Relaxed surfaces of Gd3BiO3 (C2/m)

Miller indices refer to the conventional cell with roughly a = 13.3 Å, b = 4.0 Å, c = 11.9 Å, beta = 118.6°. A slab's termination, or an adsorbate's site, needn't be the most stable one. Unless it was free, the lattice is the bulk crystal's, which may come from another functional.

A (100) slab with CO added as an adsorbate (8 Bi, 1 C, 24 Gd and 25 O atoms, net moment 1 μB), relaxed in r2SCAN with the first 28 atoms held:
58
Lattice="7.9076 0 0 3.9538 11.8937 0 0 0 25.6059" pbc="T T F"
O 3.954 2.216 6.563
O 7.908 2.216 6.563
Bi 5.93 7.256 6.974
Bi 9.883 7.256 6.974
Gd 3.954 4.439 7.242
Gd 7.907 4.439 7.242
Gd 3.954 9.801 7.275
Gd 7.908 9.801 7.275
Gd 1.976 1.51 7.371
Gd 5.93 1.51 7.371
O 5.93 10.988 7.54
O 9.884 10.988 7.54
O 1.977 3.686 7.971
O 5.931 3.686 7.971
O 3.955 5.032 9.405
O 7.909 5.032 9.405
O 3.955 9.586 9.506
O 7.908 9.586 9.506
Gd 3.955 7.223 9.759
Gd 7.909 7.223 9.759
Gd 5.931 10.738 10.001
Gd 9.885 10.738 10.001
Bi 3.954 1.377 10.119
Bi 7.908 1.377 10.119
Gd 1.978 4.203 10.195
Gd 5.932 4.203 10.195
O 5.932 6.826 10.865
O 9.885 6.826 10.865
O 5.928 10.5 12.219
O 9.9 10.561 12.23
Gd 5.957 1.292 12.934
Gd 1.987 1.351 12.959
Bi 3.954 4.127 13.014
Bi 7.902 4.113 12.97
Gd 5.917 6.681 13.129
Gd 9.883 6.67 13.134
Gd 7.908 10.179 13.33
Gd 3.965 10.147 13.384
O 3.95 7.797 13.573
O 7.891 7.837 13.578
O 3.957 0.475 13.688
O 7.942 0.47 13.7
O 5.962 1.819 15.121
O 2.004 1.857 15.169
O 9.78 6.437 15.436
O 5.993 6.402 15.526
Gd 5.938 3.987 15.796
Gd 7.902 7.605 15.827
Gd 3.984 1.04 15.878
Gd 7.936 1.097 15.874
Gd 2.059 4.025 15.926
Gd 3.943 7.462 15.928
Bi 9.912 10.146 16.148
Bi 5.911 10.142 16.161
O 4.031 3.148 16.59
O 7.914 3.287 16.566
C 3.14 5.984 17.766
O 2.402 5.197 18.247

A (100) slab with CO added as an adsorbate (8 Bi, 1 C, 24 Gd and 25 O atoms, net moment 1 μB), relaxed in r2SCAN with the first 28 atoms held:
58
Lattice="7.9076 0 0 3.9538 11.8937 0 0 0 25.6059" pbc="T T F"
O 3.954 2.216 6.563
O 7.908 2.216 6.563
Bi 5.93 7.256 6.974
Bi 9.883 7.256 6.974
Gd 3.954 4.439 7.242
Gd 7.907 4.439 7.242
Gd 3.954 9.801 7.275
Gd 7.908 9.801 7.275
Gd 1.976 1.51 7.371
Gd 5.93 1.51 7.371
O 5.93 10.988 7.54
O 9.884 10.988 7.54
O 1.977 3.686 7.971
O 5.931 3.686 7.971
O 3.955 5.032 9.405
O 7.909 5.032 9.405
O 3.955 9.586 9.506
O 7.908 9.586 9.506
Gd 3.955 7.223 9.759
Gd 7.909 7.223 9.759
Gd 5.931 10.738 10.001
Gd 9.885 10.738 10.001
Bi 3.954 1.377 10.119
Bi 7.908 1.377 10.119
Gd 1.978 4.203 10.195
Gd 5.932 4.203 10.195
O 5.932 6.826 10.865
O 9.885 6.826 10.865
O 5.929 10.522 12.229
O 9.879 10.53 12.229
Gd 1.97 1.326 12.935
Gd 5.92 1.299 12.932
Bi 3.961 4.123 12.975
Bi 7.897 4.13 12.988
Gd 9.885 6.707 13.122
Gd 5.936 6.703 13.162
Gd 3.953 10.162 13.362
Gd 7.904 10.152 13.376
O 3.971 7.831 13.621
O 7.903 7.819 13.611
O 3.933 0.476 13.693
O 7.91 0.477 13.69
O 1.964 1.845 15.145
O 5.917 1.831 15.13
O 9.927 6.366 15.344
O 5.9 6.402 15.586
Gd 1.949 4.019 15.824
Gd 5.923 4 15.785
Gd 3.939 1.087 15.863
Gd 7.897 1.071 15.866
Gd 3.917 7.547 15.942
Gd 7.961 7.513 15.975
Bi 9.875 10.177 16.119
Bi 5.931 10.141 16.173
O 7.88 3.238 16.558
O 3.944 3.28 16.552
C 9.62 6.695 17.672
O 2.814 6.413 18.051

A (100) slab with CO added as an adsorbate (8 Bi, 1 C, 24 Gd and 25 O atoms, net moment 1 μB), relaxed in r2SCAN with the first 28 atoms held:
58
Lattice="7.9076 0 0 3.9538 11.8937 0 0 0 25.6059" pbc="T T F"
O 3.954 2.216 6.563
O 7.908 2.216 6.563
Bi 5.93 7.256 6.974
Bi 9.883 7.256 6.974
Gd 3.954 4.439 7.242
Gd 7.907 4.439 7.242
Gd 3.954 9.801 7.275
Gd 7.908 9.801 7.275
Gd 1.976 1.51 7.371
Gd 5.93 1.51 7.371
O 5.93 10.988 7.54
O 9.884 10.988 7.54
O 1.977 3.686 7.971
O 5.931 3.686 7.971
O 3.955 5.032 9.405
O 7.909 5.032 9.405
O 3.955 9.586 9.506
O 7.908 9.586 9.506
Gd 3.955 7.223 9.759
Gd 7.909 7.223 9.759
Gd 5.931 10.738 10.001
Gd 9.885 10.738 10.001
Bi 3.954 1.377 10.119
Bi 7.908 1.377 10.119
Gd 1.978 4.203 10.195
Gd 5.932 4.203 10.195
O 5.932 6.826 10.865
O 9.885 6.826 10.865
O 5.933 10.532 12.23
O 9.881 10.53 12.227
Gd 1.974 1.315 12.926
Gd 5.923 1.3 12.93
Bi 3.962 4.121 12.97
Bi 7.895 4.129 12.983
Gd 9.884 6.701 13.123
Gd 5.935 6.705 13.167
Gd 3.953 10.162 13.359
Gd 7.909 10.152 13.377
O 3.962 7.832 13.623
O 7.906 7.817 13.602
O 3.94 0.475 13.69
O 7.911 0.476 13.687
O 1.97 1.839 15.135
O 5.922 1.835 15.128
O 9.919 6.359 15.36
O 5.882 6.4 15.572
Gd 1.955 4.006 15.797
Gd 5.927 4.005 15.781
Gd 3.946 1.086 15.859
Gd 7.901 1.072 15.861
Gd 3.916 7.549 15.941
Gd 7.967 7.528 15.968
Bi 9.88 10.189 16.118
Bi 5.932 10.145 16.17
O 3.948 3.283 16.547
O 7.892 3.243 16.552
C 9.614 6.821 17.713
O 2.8 6.56 18.11

A (100) slab (8 Bi, 24 Gd and 24 O atoms), relaxed in RPBE:
56
Lattice="7.883 0 0 3.9432 12.2145 0 0 0 25.9264" pbc="T T F"
O 3.942 2.266 7.842
O 7.883 2.266 7.842
Bi 5.914 7.441 8.149
Bi 9.855 7.441 8.149
Gd 3.942 4.53 8.551
Gd 7.884 4.53 8.551
Gd 3.943 10.116 8.584
Gd 7.884 10.116 8.584
Gd 1.97 1.546 8.677
Gd 5.911 1.546 8.677
O 5.913 11.315 8.809
O 9.855 11.315 8.809
O 1.972 3.757 9.301
O 5.913 3.757 9.301
O 3.944 5.197 10.744
O 7.885 5.197 10.744
O 3.944 9.846 10.832
O 7.885 9.846 10.832
Gd 3.944 7.433 11.08
Gd 7.886 7.433 11.08
Gd 5.914 10.997 11.414
Gd 9.856 10.997 11.414
Bi 3.942 1.418 11.521
Bi 7.883 1.418 11.521
Gd 1.973 4.303 11.54
Gd 5.915 4.303 11.54
O 5.915 7.165 12.256
O 9.857 7.165 12.256
O 5.914 10.781 13.67
O 9.855 10.781 13.67
Gd 1.971 1.428 14.387
Gd 5.912 1.428 14.387
Bi 3.944 4.313 14.406
Bi 7.885 4.313 14.406
Gd 5.914 6.949 14.512
Gd 9.856 6.949 14.512
Gd 3.943 10.513 14.846
Gd 7.885 10.513 14.846
O 3.943 8.1 15.095
O 7.885 8.1 15.095
O 3.942 0.534 15.183
O 7.883 0.534 15.183
O 1.972 1.974 16.626
O 5.914 1.974 16.626
O 5.916 6.631 17.117
O 9.857 6.631 17.117
Gd 1.974 4.185 17.25
Gd 5.916 4.185 17.25
Gd 3.945 7.83 17.343
Gd 7.886 7.83 17.343
Gd 3.943 1.201 17.376
Gd 7.885 1.201 17.376
Bi 5.915 10.504 17.777
Bi 9.857 10.504 17.777
O 3.944 3.465 18.084
O 7.885 3.465 18.084

A (100) slab with N added as an adsorbate (8 Bi, 24 Gd, 1 N and 24 O atoms, net moment 0.2 μB), relaxed in RPBE with the first 38 atoms held:
57
Lattice="7.883 0 0 -3.9398 12.2145 0 0 0 25.9264" pbc="T T F"
O 0 2.266 6.592
O 3.942 2.266 6.592
Bi -1.969 7.441 6.899
Bi 1.972 7.441 6.899
Gd 0.001 4.53 7.301
Gd 3.942 4.53 7.301
Gd 0.001 10.116 7.334
Gd 3.943 10.116 7.334
Gd 1.97 1.546 7.427
Gd 5.911 1.546 7.427
O -1.97 11.315 7.559
O 1.972 11.315 7.559
O 1.972 3.757 8.051
O 5.913 3.757 8.051
O 0.002 5.197 9.494
O 3.944 5.197 9.494
O 0.002 9.846 9.582
O 3.944 9.846 9.582
Gd 0.002 7.433 9.83
Gd 3.944 7.433 9.83
Gd -1.969 10.997 10.164
Gd 1.973 10.997 10.164
Bi 0 1.418 10.271
Bi 3.942 1.418 10.271
Gd 1.973 4.303 10.29
Gd 5.915 4.303 10.29
O -1.968 7.165 11.006
O 1.974 7.165 11.006
O -1.969 10.781 12.42
O 1.972 10.781 12.42
Gd 1.971 1.428 13.137
Gd 5.912 1.428 13.137
Bi 0.002 4.313 13.156
Bi 3.944 4.313 13.156
Gd -1.969 6.949 13.262
Gd 1.973 6.949 13.262
Gd 0.002 10.513 13.596
Gd 3.943 10.513 13.596
O 3.948 8.15 13.742
O -0.003 8.043 13.839
O 0.002 0.532 13.877
O 3.936 0.58 13.975
O 1.813 1.976 15.573
O 6.079 1.979 15.573
O -2.143 6.667 15.645
O 2.157 6.664 15.646
N 4.005 10.46 15.855
Gd 1.978 4.304 15.955
Gd 5.916 4.302 15.954
Gd 3.952 8.1 16.02
Gd 0.009 0.609 16.086
Gd 3.946 1.333 16.161
Gd 0.006 7.305 16.166
Bi 1.618 10.435 16.666
O 3.946 3.571 16.811
O 0.005 5.05 16.808
Bi -1.612 10.438 16.831

A (100) slab (8 Bi, 24 Gd and 24 O atoms), relaxed in RPBE with the first 38 atoms held:
56
Lattice="7.883 0 0 -3.9398 12.2145 0 0 0 25.9264" pbc="T T F"
O 0 2.266 6.592
O 3.942 2.266 6.592
Bi -1.969 7.441 6.899
Bi 1.972 7.441 6.899
Gd 0.001 4.53 7.301
Gd 3.942 4.53 7.301
Gd 0.001 10.116 7.334
Gd 3.943 10.116 7.334
Gd 1.97 1.546 7.427
Gd 5.911 1.546 7.427
O -1.97 11.315 7.559
O 1.972 11.315 7.559
O 1.972 3.757 8.051
O 5.913 3.757 8.051
O 0.002 5.197 9.494
O 3.944 5.197 9.494
O 0.002 9.846 9.582
O 3.944 9.846 9.582
Gd 0.002 7.433 9.83
Gd 3.944 7.433 9.83
Gd -1.969 10.997 10.164
Gd 1.973 10.997 10.164
Bi 0 1.418 10.271
Bi 3.942 1.418 10.271
Gd 1.973 4.303 10.29
Gd 5.915 4.303 10.29
O -1.968 7.165 11.006
O 1.974 7.165 11.006
O -1.969 10.781 12.42
O 1.972 10.781 12.42
Gd 1.971 1.428 13.137
Gd 5.912 1.428 13.137
Bi 0.002 4.313 13.156
Bi 3.944 4.313 13.156
Gd -1.969 6.949 13.262
Gd 1.973 6.949 13.262
Gd 0.002 10.513 13.596
Gd 3.943 10.513 13.596
O 0.002 8.029 13.849
O 3.944 8.161 13.78
O 0 0.514 13.923
O 3.942 0.593 13.975
O 1.816 2.01 15.585
O 6.067 2.009 15.586
O -2.141 6.652 15.665
O 2.146 6.654 15.666
Gd 1.978 4.315 15.965
Gd 5.91 4.314 15.966
Gd 3.944 7.947 16.039
Gd 0.001 0.793 16.105
Gd 3.941 1.313 16.16
Gd 0.001 7.344 16.165
Bi -1.837 10.454 16.519
Bi 1.851 10.454 16.521
O 3.942 3.573 16.824
O 0.002 5.048 16.817

A (31-2) slab (16 Bi, 48 Gd and 48 O atoms), relaxed in r2SCAN:
112
Lattice="8.9172 0 0 -1.2017 21.2978 0 0 0 26.7092" pbc="T T F"
O 3.869 3.287 8.314
O 4.772 7.175 8.328
O 3.268 13.936 8.314
O 4.171 17.824 8.329
Bi -0.256 7.095 8.491
Bi -0.857 17.744 8.491
Bi 7.674 2.165 8.604
O 2.567 9.982 8.563
Bi 7.074 12.814 8.604
O 1.966 20.63 8.563
Gd 5.068 4.973 9.028
Gd 2.709 7.749 8.977
Gd 0.47 10.587 8.99
Gd 4.467 15.622 9.028
Gd 2.108 18.398 8.977
Gd -0.131 21.236 8.99
Gd 4.375 1.201 9.102
Gd 1.817 3.724 9.065
Gd 3.774 11.85 9.102
Gd 1.216 14.373 9.065
Gd 6.064 8.593 9.152
Gd 5.463 19.242 9.152
O 3.029 5.537 9.711
O 2.428 16.185 9.711
O 2.274 1.593 9.83
O 1.674 12.242 9.83
O 4.925 10.151 10.407
O 4.325 20.799 10.407
O -0.215 10.412 11.125
O -0.816 21.061 11.125
O 1.364 3.869 11.225
O 2.329 7.975 11.182
O 0.763 14.518 11.225
O 1.728 18.624 11.182
Gd 7.216 0.7 11.579
Gd 6.615 11.349 11.579
Bi 4.984 3.122 11.81
Bi 5.997 6.968 11.84
Gd 0.141 8.175 11.757
Bi 4.383 13.77 11.81
Bi 5.396 17.616 11.84
Gd -0.46 18.824 11.757
Gd 8.18 4.345 11.92
Gd 2.666 5.632 11.942
Gd 7.579 14.994 11.92
Gd 2.065 16.281 11.942
Gd 1.721 1.716 12.009
Gd 1.12 12.365 12.009
Gd 3.796 9.333 12.229
Gd 3.195 19.982 12.229
O 0.56 6.122 12.589
O -0.04 16.771 12.589
O 8.533 2.13 12.736
O 7.932 12.779 12.736
O 2.876 0.092 13.256
O 2.275 10.741 13.256
O 5.44 10.557 13.453
O 4.84 21.205 13.453
O -0.217 8.519 13.974
O -0.817 19.168 13.974
O 7.756 4.527 14.12
O 7.155 15.176 14.12
Gd 4.52 1.316 14.481
Gd 3.919 11.965 14.481
Gd 6.595 8.933 14.701
Gd 5.994 19.581 14.701
Gd 5.65 5.017 14.768
Gd 0.136 6.304 14.789
Gd 5.049 15.666 14.767
Gd -0.464 16.953 14.789
Bi 2.319 3.681 14.869
Bi 3.332 7.527 14.899
Bi 1.718 14.33 14.869
Bi 2.732 18.176 14.899
Gd 8.175 2.474 14.953
Gd 7.574 13.123 14.953
Gd 1.101 9.948 15.13
Gd 0.5 20.597 15.13
O 5.987 2.674 15.527
O 6.953 6.78 15.484
O 5.387 13.323 15.527
O 6.352 17.429 15.484
O 8.532 0.237 15.584
O 7.931 10.886 15.584
O 3.391 0.498 16.302
O 2.79 11.147 16.302
O 6.042 9.056 16.879
O 5.441 19.704 16.879
O 5.287 5.112 16.999
O 4.686 15.761 16.999
Gd 2.252 2.056 17.557
Gd 6.5 6.925 17.644
Gd 3.941 9.448 17.607
Gd 1.651 12.705 17.557
Gd 5.899 17.573 17.644
Gd 3.341 20.097 17.607
Gd 7.846 0.062 17.719
Gd 5.608 2.9 17.733
Gd 3.248 5.676 17.681
Gd 7.245 10.71 17.719
Gd 5.007 13.549 17.733
Gd 2.647 16.325 17.681
O 5.749 0.667 18.146
Bi 0.642 8.484 18.105
O 5.148 11.316 18.146
Bi 0.041 19.133 18.105
Bi 8.573 3.554 18.219
Bi 7.972 14.203 18.219
O 3.544 3.474 18.381
O 4.447 7.362 18.395
O 2.944 14.123 18.381
O 3.846 18.01 18.395

A (31-1) slab (8 Bi, 24 Gd and 24 O atoms), relaxed in r2SCAN:
56
Lattice="8.9172 0 0 2.0288 10.4711 0 0 0 27.0658" pbc="T T F"
Gd 1.803 0.682 7.957
Bi 8.788 2.93 8.227
O 5.022 4.097 8.226
Gd 5.655 1.985 8.565
O 3.38 1.749 8.873
Gd 2.927 4.233 9.02
O 5.798 7.729 9.279
O 6.268 0.035 9.368
Gd 6.229 5.508 9.424
Bi 9.725 6.84 9.371
O 3.43 10.225 9.804
Gd 3.739 7.887 10.092
O 4.154 5.688 10.239
Gd 7.352 8.83 10.397
Gd 8.153 0.368 10.585
O 2.473 3.579 11.073
Gd 2.767 1.33 11.214
Bi 6.034 2.774 11.526
Gd 9.262 3.888 11.846
O 5.888 9.877 11.945
O 0.67 1.467 12.048
O 3.296 7.678 12.242
O 9.124 9.626 12.174
Gd 3.704 5.086 12.361
Bi 6.982 6.404 12.621
Gd 10.006 7.559 12.774
O 1.59 5.373 13.048
Gd 5.558 0.184 13.471
Gd 4.813 8.629 13.594
O 8.78 3.439 14.017
Gd 0.365 1.253 14.29
Bi 3.389 2.408 14.443
Gd 6.667 3.727 14.704
O 7.075 1.134 14.822
O 3.276 9.657 14.891
O 9.701 7.346 15.016
O 6.512 9.407 15.119
Gd 1.109 4.925 15.219
Bi 4.336 6.038 15.539
Gd 7.604 7.482 15.851
O 7.898 5.233 15.992
Gd 2.218 8.445 16.48
Gd 5.047 10.454 16.667
O 6.217 3.124 16.826
Gd 6.632 0.926 16.973
O 8.97 9.059 17.26
Gd 4.141 3.304 17.641
Bi 0.646 1.973 17.693
O 4.103 8.777 17.696
O 4.572 1.084 17.786
Gd 7.444 4.58 18.045
O 6.99 7.063 18.191
Gd 4.715 6.827 18.499
O 5.349 4.716 18.838
Bi 1.583 5.883 18.837
Gd 8.567 8.13 19.107

A (113) slab (12 Bi, 36 Gd and 36 O atoms), relaxed in r2SCAN with the first 38 atoms held:
84
Lattice="6.9462 0 0 2.0913 16.6668 0 0 0 30.3327" pbc="T T F"
Gd 2.714 12.152 12.239
O 5.718 15.876 12.321
O 5.322 2.406 12.437
Bi 5.547 10.451 12.408
Gd 1.585 8.742 12.656
Gd 4.784 7.096 12.929
O 7.994 13.433 13.148
Bi 0.823 5.388 13.178
Gd 3.656 3.686 13.346
O 2.742 16.63 13.265
Gd 0.287 2.207 13.591
O 2.067 10.668 13.78
O 3.178 8.126 14.179
Gd 4.957 16.587 14.368
Gd 8.535 15.108 14.613
O 2.502 2.164 14.695
O 4.196 5.361 14.811
Bi 4.422 13.406 14.781
Gd 7.406 11.697 15.03
Gd 3.659 10.051 15.303
O 6.869 16.388 15.522
O 6.472 2.918 15.638
Bi 6.644 8.343 15.551
Gd 2.53 6.641 15.72
Gd 6.108 5.162 15.965
O 7.888 13.623 16.154
O 2.053 11.081 16.553
Gd 1.741 2.875 16.741
Gd 5.319 1.396 16.986
O 1.377 5.119 17.068
O 3.071 8.316 17.185
Bi 3.296 16.361 17.155
Gd 6.281 14.653 17.403
Gd 2.534 13.006 17.676
O 3.652 2.676 17.895
Bi 5.518 11.298 17.925
O 5.347 5.873 18.012
Gd 1.405 9.596 18.094
Bi 5.026 15.928 8.138
Gd 3.496 2.643 8.338
O 2.063 12.543 8.645
O 5.162 10.873 8.83
Gd 7.87 14.42 8.777
O 3.904 4.63 9.042
Gd 4.291 12.871 8.953
O 5.186 2.244 9.441
Gd 7.376 10.971 9.488
Bi 6.796 7.4 9.676
O 6.615 13.038 9.916
Gd 4.067 9.316 9.978
Gd 5.701 4.226 10.407
Gd 2.56 5.761 10.427
O 8.32 15.652 10.498
Bi 1.748 2.403 10.781
O 2.212 10.42 10.837
Gd 4.866 0.691 10.989
O 3.905 13.68 11.001
Gd 3.483 15.898 11.19
O 3.241 7.701 11.367
O 4.274 5.164 11.81
Gd 6.096 13.693 11.995
Gd 4.969 8.056 18.338
O 6.791 16.585 18.522
O 7.824 14.048 18.966
Gd 7.582 5.851 19.142
Gd 4.108 4.391 19.344
O 7.161 8.069 19.332
O 1.907 11.329 19.496
Bi 7.226 2.679 19.552
O 2.745 6.097 19.834
Gd 3.273 0.856 19.926
Gd 8.505 15.988 19.906
O 4.45 8.711 20.417
Gd 6.998 12.433 20.355
Bi 4.269 14.348 20.657
Gd 3.689 10.778 20.845
O 3.788 2.838 20.892
O 5.07 0.452 21.291
Gd 6.774 8.878 21.379
O 5.903 10.876 21.502
Gd 3.195 7.33 21.555
O 2.056 9.206 21.688
Gd 5.478 2.439 21.994
Bi 6.038 5.82 22.195

A (51-1) slab (12 Bi, 36 Gd and 36 O atoms), relaxed in r2SCAN:
84
Lattice="11.9183 0 0 -5.4529 10.7374 0 0 0 28.0986" pbc="T T F"
Gd 11.077 0.331 7.935
O -0.54 2.554 7.86
O 1.345 0.388 7.961
Gd 1.653 2.696 8.192
Bi 3.744 5.31 8.311
Gd 0.475 9.445 8.336
Bi 7.824 0.984 8.447
O 5.233 8.969 8.581
Gd 6.272 7.216 9.222
Gd -1.415 3.632 9.55
O -1.061 5.882 9.614
O -0.857 10.276 9.751
Gd -3.168 10.387 9.818
O 2.814 1.843 9.883
O 0.806 3.813 9.892
O 1.377 8.379 9.929
Gd 1.126 6.044 9.998
Gd 5.053 2.094 10.133
Gd 3.61 9.067 10.193
O -3.853 8.179 10.31
Bi 7.381 4.437 10.529
Bi 11.266 0.678 11.064
Gd -2.299 6.714 11.21
O 5.163 7.605 11.174
Gd 1.881 2.994 11.692
Gd 4.476 5.444 11.793
Gd 0.36 9.646 11.792
O 6.02 1.169 11.918
O 4.135 3.247 11.871
O 2.206 5.533 11.878
O 2.62 9.772 12.155
Gd 8.266 1.478 12.259
O -0.47 7.555 12.43
Gd 6.858 8.555 12.429
Bi -1.256 4.063 12.935
Bi 2.686 0.007 13.053
O -3.561 7.117 13.322
Gd 5.112 2.329 13.691
Gd 1.021 6.209 13.659
O 5.451 5.152 13.822
O 7.308 2.707 13.921
Gd 7.705 4.927 13.875
O 9.31 0.77 14.177
Gd 3.46 9.288 14.223
O 5.715 9.062 14.277
Gd -0.412 1.149 14.408
Gd -1.774 8.005 14.439
O 2.808 7.097 14.776
Bi 2.014 3.47 15.046
Bi 0.503 10.152 15.164
Gd 4.307 5.66 15.67
O -0.283 6.66 15.668
Gd 8.352 1.999 15.84
O 8.546 4.443 15.944
O 0.565 0.23 16.228
O 10.598 2.308 16.181
O -2.959 8.682 16.22
Gd -1.113 4.569 16.306
Gd 6.689 8.771 16.305
Gd 2.818 0.483 16.407
O 6.002 6.609 16.925
Gd 1.546 7.5 16.888
Bi 5.353 2.8 17.034
Bi 3.785 9.778 17.57
O 3.1 6.036 17.789
Gd 7.555 5.147 17.905
Gd -0.353 1.383 17.966
Gd -1.879 8.17 18.1
O 1.886 1.634 18.216
O -2.13 5.836 18.17
O -1.559 10.401 18.206
Gd 2.415 3.827 18.28
O 0.104 3.939 18.348
O 0.308 8.333 18.484
Gd 0.662 10.583 18.549
Gd 4.893 6.998 18.876
O 5.932 5.245 19.517
Bi 8.795 2.493 19.652
Gd -1.228 4.769 19.763
Bi -4.497 8.905 19.788
Gd 3.047 0.781 19.907
O 3.355 3.089 20.137
O 5.24 0.923 20.239
Gd 5.541 3.146 20.163

A (111) slab (8 Bi, 24 Gd and 24 O atoms), relaxed in r2SCAN with the first 20 atoms held:
56
Lattice="6.9462 0 0 -2.6045 11.7576 0 0 0 28.4239" pbc="T T F"
Gd 6.09 0.835 12.05
O 3.949 8.125 12.199
Gd 2.512 2.287 12.423
Gd -0.067 4.693 12.636
O 2.838 10.613 12.86
Gd 3.302 6.145 13.009
O 4.424 1.639 13.399
Bi 0.469 7.77 13.542
O 2.148 4.208 13.628
Gd 4.431 9.433 14.005
Gd 1.231 11.05 14.419
O -0.828 4.517 14.796
Bi 0.851 0.955 14.882
O 3.842 7.086 15.025
Gd 4.965 2.58 15.415
O 2.824 9.871 15.564
Gd 1.387 4.032 15.788
Gd -1.192 6.438 16.001
O 4.317 0.6 16.225
Gd 2.176 7.89 16.374
Bi 0.689 9.532 7.863
Gd 3.156 7.576 8.032
O 1.611 1.103 8.395
Gd -2.019 10.968 8.818
O 5.482 2.652 8.882
O 4.736 6.381 8.869
Gd 3.858 0.926 9.04
Gd 0.731 2.819 9.337
O 3.993 8.936 9.459
Gd 4.369 4.396 9.726
Bi 1.442 5.889 9.987
O 3.027 11.615 10.091
O 3.052 2.6 10.315
Gd -1.414 7.654 10.554
Gd 2.36 9.441 11.003
O 0.289 2.755 11.534
Bi -0.567 10.973 11.557
O 4.942 5.299 11.686
O 3.324 3.426 16.739
O 1.03 5.971 16.89
Bi -0.718 9.51 16.867
Gd 3.301 11.042 17.421
Gd 2.734 1.071 17.869
O 5.214 6.126 18.109
O 2.634 8.868 18.333
Bi -0.123 2.836 18.437
Gd 3.896 4.329 18.698
O 1.668 11.546 18.965
Gd 0.589 5.906 19.086
Gd 4.407 7.799 19.384
O 2.784 6.073 19.541
O 3.53 2.345 19.555
Gd 0.734 9.515 19.606
O -0.292 7.622 20.028
Gd 5.11 1.149 20.392
Bi -1.975 10.95 20.563

A (40-3) slab (16 Bi, 48 Gd and 48 O atoms, net moment 3 μB), relaxed in r2SCAN:
112
Lattice="7.9076 0 0 1.9769 22.5658 0 0 0 30.406" pbc="T T F"
Bi 7.798 4.347 7.627
Bi 4.022 4.351 7.632
Gd 1.972 10.417 9.318
Gd 5.926 10.415 9.32
Gd 1.962 6.273 9.557
Gd 5.915 6.275 9.589
Gd 1.954 2.677 9.658
Gd 5.908 2.667 9.709
O 3.944 10.691 10.211
O 7.898 10.692 10.209
O 1.964 8.547 10.313
O 5.92 8.55 10.326
Bi 3.821 17.121 10.582
Bi 8.043 17.12 10.581
O 3.928 6.542 10.696
O 7.903 6.541 10.696
O 3.915 2.401 10.942
O 7.891 2.396 10.94
O 1.957 4.462 10.953
O 5.912 4.459 11.004
O 5.926 13.292 11.147
O 1.972 13.273 11.188
Gd 3.939 8.56 11.606
Gd 7.901 8.559 11.605
Gd 3.956 12.471 11.718
Gd 7.898 12.471 11.718
Gd 3.926 4.576 11.973
Gd 7.898 4.576 11.974
Gd 3.991 0.52 12.149
Gd 7.943 0.515 12.151
Gd 5.93 15.221 12.369
Gd 1.976 15.174 12.467
Gd 1.981 18.797 12.733
Gd 5.936 18.81 12.666
O 1.978 0.727 13.232
O 5.935 0.74 13.226
O 1.983 21.077 13.25
O 5.936 21.071 13.235
O 3.981 14.239 13.34
O 7.878 14.238 13.34
Bi 1.971 10.663 13.636
Bi 5.924 10.66 13.63
Bi 1.973 6.848 13.797
Bi 5.925 6.849 13.797
O 3.977 19.059 13.788
O 7.893 19.06 13.788
O 3.952 3.376 14.03
O 7.911 3.375 14.028
O 1.979 16.823 14.146
O 5.934 16.841 14.065
Gd 3.968 21.184 14.503
Gd 7.913 21.184 14.5
Gd 1.979 2.44 14.731
Gd 5.934 2.446 14.728
Gd 3.975 17.186 15.105
Gd 7.892 17.187 15.107
Gd 3.969 12.966 15.299
Gd 7.886 12.967 15.301
Gd 3.951 5.141 15.678
Gd 7.906 5.148 15.675
Gd 3.949 8.97 15.906
Gd 7.894 8.97 15.903
O 1.974 13.331 16.26
O 5.927 13.313 16.342
O 1.974 4.213 16.378
O 5.933 4.212 16.376
Bi 3.96 0.739 16.609
Bi 7.912 0.74 16.61
O 3.968 11.094 16.618
O 7.885 11.094 16.619
Bi 1.983 19.491 16.77
Bi 5.937 19.494 16.776
O 3.983 15.915 17.066
O 7.881 15.915 17.066
O 3.949 6.848 17.18
O 7.906 6.861 17.174
O 1.971 9.077 17.156
O 5.925 9.082 17.171
Gd 5.925 11.344 17.74
Gd 1.973 11.357 17.673
Gd 1.978 14.979 17.939
Gd 5.931 14.933 18.037
Gd 1.941 7.073 18.255
Gd 5.893 7.068 18.257
Gd 1.986 3.012 18.432
Gd 5.958 3.012 18.433
Gd 3.963 17.683 18.688
Gd 7.905 17.682 18.688
Gd 3.96 21.594 18.801
Gd 7.922 21.594 18.8
O 1.982 16.881 19.218
O 5.935 16.861 19.259
O 3.973 3.129 19.402
O 7.928 3.126 19.453
O 1.993 5.192 19.466
O 5.97 5.187 19.464
O 1.981 1.047 19.71
O 5.957 1.046 19.71
Bi 3.819 13.034 19.825
Bi 8.04 13.033 19.824
O 1.989 21.607 20.093
O 5.942 21.604 20.08
O 3.963 19.462 20.197
O 7.918 19.463 20.195
Gd 3.977 4.921 20.697
Gd 7.93 4.911 20.748
Gd 3.969 1.313 20.817
Gd 7.923 1.315 20.849
Gd 1.982 19.737 21.088
Gd 5.936 19.739 21.086
Bi 2.086 3.241 22.779
Bi 5.863 3.237 22.774
